Relaxed crystal structures

KSm2CuSe4 (Cmcm), relaxed in r2SCAN:
{"group": "Cmcm", "cell": {"a": 4.164, "b": 14.207, "c": 14.459}, "sites": [["K", "4c", 0, 0.8899, 0.25], ["Sm", "8f", 0, 0.3651, 0.564], ["Cu", "4c", 0, 0.1598, 0.25], ["Se", "8f", 0, 0.2655, 0.385], ["Se", "4c", 0, 0.5653, 0.25], ["Se", "4a", 0, 0, 0]]}

SmCuS2 (P21/c), relaxed in r2SCAN:
{"group": "P2_1/c", "cell": {"a": 6.456, "b": 7.106, "c": 6.804, "beta": 97.64}, "sites": [["Sm", "4e", 0.3081, 0.0503, 0.1986], ["Cu", "4e", 0.0793, 0.6585, 0.0539], ["S", "4e", 0.0881, 0.3849, 0.2779], ["S", "4e", 0.5818, 0.2739, -0.0019]]}

KSmCu2As2 (P-3m1), relaxed in r2SCAN:
{"group": "P-3m1", "cell": {"a": 4.17, "c": 8.847}, "sites": [["Sm", "1a", 0, 0, 0], ["K", "1b", 0, 0, 0.5], ["As", "2d", "1/3", "2/3", 0.2129], ["Cu", "2d", "2/3", "1/3", 0.2162]]}

SmCuZnAs2 (P3m1), relaxed in r2SCAN:
{"group": "P3m1", "cell": {"a": 4.128, "c": 6.785}, "sites": [["Sm", "1a", 0, 0, 0], ["As", "1b", "1/3", "2/3", 0.2746], ["As", "1c", "2/3", "1/3", 0.7563], ["Cu", "1b", "1/3", "2/3", 0.6604], ["Zn", "1c", "2/3", "1/3", 0.391]]}

KSmCu2As2 (P63/mmc), relaxed in r2SCAN:
{"group": "P6_3/mmc", "cell": {"a": 4.135, "c": 18.049}, "sites": [["K", "2a", 0, 0, 0], ["Sm", "2b", 0, 0, 0.25], ["As", "4f", "1/3", "2/3", 0.14], ["Cu", "4f", "2/3", "1/3", 0.1437]]}

SmMgCuAs2 (P3m1), relaxed in r2SCAN:
{"group": "P3m1", "cell": {"a": 4.194, "c": 6.941}, "sites": [["Sm", "1a", 0, 0, 0], ["As", "1b", "1/3", "2/3", 0.2658], ["As", "1c", "2/3", "1/3", 0.7677], ["Cu", "1b", "1/3", "2/3", 0.6678], ["Mg", "1c", "2/3", "1/3", 0.4006]]}

SmMgCuAs2 (P63mc), relaxed in r2SCAN:
{"group": "P6_3mc", "cell": {"a": 4.177, "c": 14.647}, "sites": [["Sm", "2b", "1/3", "2/3", 0], ["As", "2b", "1/3", "2/3", 0.6177], ["Mg", "2a", 0, 0, 0.1952], ["As", "2a", 0, 0, 0.3743], ["Cu", "2b", "1/3", "2/3", 0.367]]}

SmMgCuAs2 (P3m1), relaxed in r2SCAN:
{"group": "P3m1", "cell": {"a": 4.175, "c": 21.772}, "sites": [["Sm", "1a", 0, 0, 0], ["As", "1b", "1/3", "2/3", 0.0803], ["Mg", "1c", "2/3", "1/3", 0.1315], ["As", "1c", "2/3", "1/3", 0.2528], ["Cu", "1a", 0, 0, 0.2473], ["Sm", "1b", "1/3", "2/3", 0.3369], ["As", "1a", 0, 0, 0.4166], ["Mg", "1c", "2/3", "1/3", 0.4682], ["As", "1c", "2/3", "1/3", 0.5892], ["Cu", "1b", "1/3", "2/3", 0.5843], ["Sm", "1a", 0, 0, 0.673], ["As", "1b", "1/3", "2/3", 0.7536], ["Mg", "1c", "2/3", "1/3", 0.8026], ["Cu", "1b", "1/3", "2/3", 0.8988], ["As", "1c", "2/3", "1/3", 0.92]]}

Li2SmCuAs2 (P63mc), relaxed in r2SCAN:
{"group": "P6_3mc", "cell": {"a": 4.195, "c": 14.914}, "sites": [["Sm", "2b", "1/3", "2/3", 0], ["As", "2b", "1/3", "2/3", 0.604], ["Li", "2a", 0, 0, 0.1679], ["Li", "2b", "1/3", "2/3", 0.7747], ["As", "2a", 0, 0, 0.3599], ["Cu", "2b", "1/3", "2/3", 0.3612]]}

Li2Sm2CuAs3 (P63mc), relaxed in r2SCAN:
{"group": "P6_3mc", "cell": {"a": 4.2, "c": 21.818}, "sites": [["Sm", "2a", 0, 0, 0], ["As", "2b", "1/3", "2/3", 0.0728], ["Sm", "2b", "1/3", "2/3", 0.6579], ["As", "2a", 0, 0, 0.2305], ["Li", "2b", "1/3", "2/3", 0.2715], ["Li", "2a", 0, 0, 0.3457], ["As", "2b", "1/3", "2/3", 0.4065], ["Cu", "2b", "1/3", "2/3", 0.9069]]}

Li2SmCuAs2 (P3m1), relaxed in r2SCAN:
{"group": "P3m1", "cell": {"a": 4.182, "c": 6.796}, "sites": [["Sm", "1a", 0, 0, 0], ["As", "1b", "1/3", "2/3", 0.2683], ["As", "1c", "2/3", "1/3", 0.7476], ["Cu", "1b", "1/3", "2/3", 0.6499], ["Li", "1c", "2/3", "1/3", 0.3617], ["Li", "1a", 0, 0, 0.5007]]}
